Relaxed surfaces of SiMgCu2Te4 (Pmn21)

Miller indices refer to the conventional cell with roughly a = 8.6 Å, b = 7.3 Å, c = 7.0 Å. A slab's termination, or an adsorbate's site, needn't be the most stable one. Unless it was free, the lattice is the bulk crystal's, which may come from another functional.

A (010) slab (8 Cu, 4 Mg, 4 Si and 16 Te atoms), relaxed in r2SCAN+rVV10:
32
Lattice="7.0089 0 0 0 8.5734 0 0 0 26.6587" pbc="T T F"
Te 0.881 1.998 7.094
Te 0.881 6.575 7.094
Te 4.503 0 8.022
Cu 3.205 2.141 7.987
Cu 3.205 6.433 7.987
Si 0.042 0 8.392
Mg 0.186 4.287 8.536
Te 4.344 4.287 8.605
Mg 3.542 0 10.671
Te 0.743 0 10.837
Si 3.55 4.287 11.011
Te 1.014 4.287 11.169
Cu 7.005 2.123 12.067
Cu 7.005 6.451 12.067
Te 4.446 2.238 12.191
Te 4.446 6.336 12.191
Te 0.942 2.049 14.468
Te 0.942 6.524 14.468
Cu 3.5 2.164 14.592
Cu 3.5 6.409 14.592
Te 4.518 0 15.49
Si 0.045 0 15.648
Te 4.247 4.287 15.822
Mg 0.037 4.287 15.987
Te 0.839 0 18.054
Mg 3.69 0 18.122
Si 3.546 4.287 18.266
Te 0.998 4.287 18.636
Cu 6.71 2.146 18.672
Cu 6.71 6.427 18.672
Te 4.385 2.289 19.565
Te 4.385 6.285 19.565

A (110) slab (8 Cu, 4 Mg, 4 Si and 16 Te atoms), relaxed in r2SCAN+rVV10:
32
Lattice="7.0089 0 0 0 11.2589 0 0 0 24.4205" pbc="T T F"
Te 4.297 2.662 7.174
Te 1.013 11.083 7.681
Cu 3.364 0.587 8.233
Te 4.347 6.489 8.462
Mg 6.585 2.014 8.554
Te 1.023 4.325 8.926
Si 3.569 4.192 9.038
Cu 6.681 6.403 9.265
Te 4.586 10.163 9.633
Si 0.113 10.367 9.906
Cu 3.611 7.904 10.435
Te 1.042 8.096 10.453
Cu 0.004 3.273 11.057
Te 4.451 3.386 11.304
Mg 3.559 0.714 11.483
Te 0.772 0.847 11.649
Te 4.276 7.147 12.771
Mg 0.055 7.281 12.938
Te 0.947 4.608 13.116
Cu 3.508 4.722 13.364
Cu 0.107 0.091 13.986
Te 4.547 11.158 13.968
Si 3.617 8.886 14.515
Te 1.082 9.09 14.788
Cu 3.176 1.591 15.156
Si 0.065 3.803 15.383
Te 4.528 3.669 15.494
Mg 3.081 5.981 15.867
Te 0.842 1.506 15.958
Cu 6.869 7.408 16.187
Te 4.517 8.171 16.74
Te 0.792 5.332 17.246
